Zn3GaPAs2 (P-6m2)

Zn3GaPAs2 was modelled from Zn3InPAs2 (P-6m2; itself a randomly generated crystal) by replacing In by Ga.

We optimised the atoms and lattice with plane-wave r2SCAN in VASP, keeping the symmetry. For comparison we relaxed it with PBEsol (VASP) and the machine-learned potential PET-OMAD-S.

Computing times, on virtual CPUs of a shared Intel Xeon server
Method | k-points | One run
r2SCAN (VASP) | 12×12×4 | 5 min on 2 CPUs
PBEsol (VASP) | 12×12×4 | 1.7 min on 1 CPU
PET-OMAD-S | n/a | under 1 s on 1 CPU
One run is the wall time to compute the 7-atom cell from scratch, at fixed geometry with those k-points, plus any analysis of its bands, orbitals and charges, which differs between methods.

A machine-learned potential finds that this structure, once disturbed, distorts and gains at least 104 meV per atom. The formation energy's elemental references include orthorhombic P. The density of states is a broadened average over interpolated bands, and can be 20% or more from the value at the Fermi level itself.

Method | Formation energy (eV/atom) | Volume per atom (Å³) | Density of states at E_F (states/eV per atom)
r2SCAN | −0.047 | 19.89 | 0.49
PBEsol | 0.017 | 19.55 | 0.53
PET-OMAD-S | −0.005 | 19.49 | n/a

It has no band gap in r2SCAN.

At 0 K, PET-OMAD-S finds it unstable, with imaginary vibration at the zone centre (down to 68i cm⁻¹).

The crystal is hexagonal (P-6m2). Its primitive cell in POSCAR format:
Zn3GaPAs2
1.0
3.8991 0 0
-1.9496 3.3767 0
0 0 10.5762
P Zn As Ga
1 3 2 1
Direct
0.6667 0.3333 0.5
0.6667 0.3333 0.274
0.3333 0.6667 0.5
0.6667 0.3333 0.726
0.3333 0.6667 0.1661
0.3333 0.6667 0.8339
0 0 0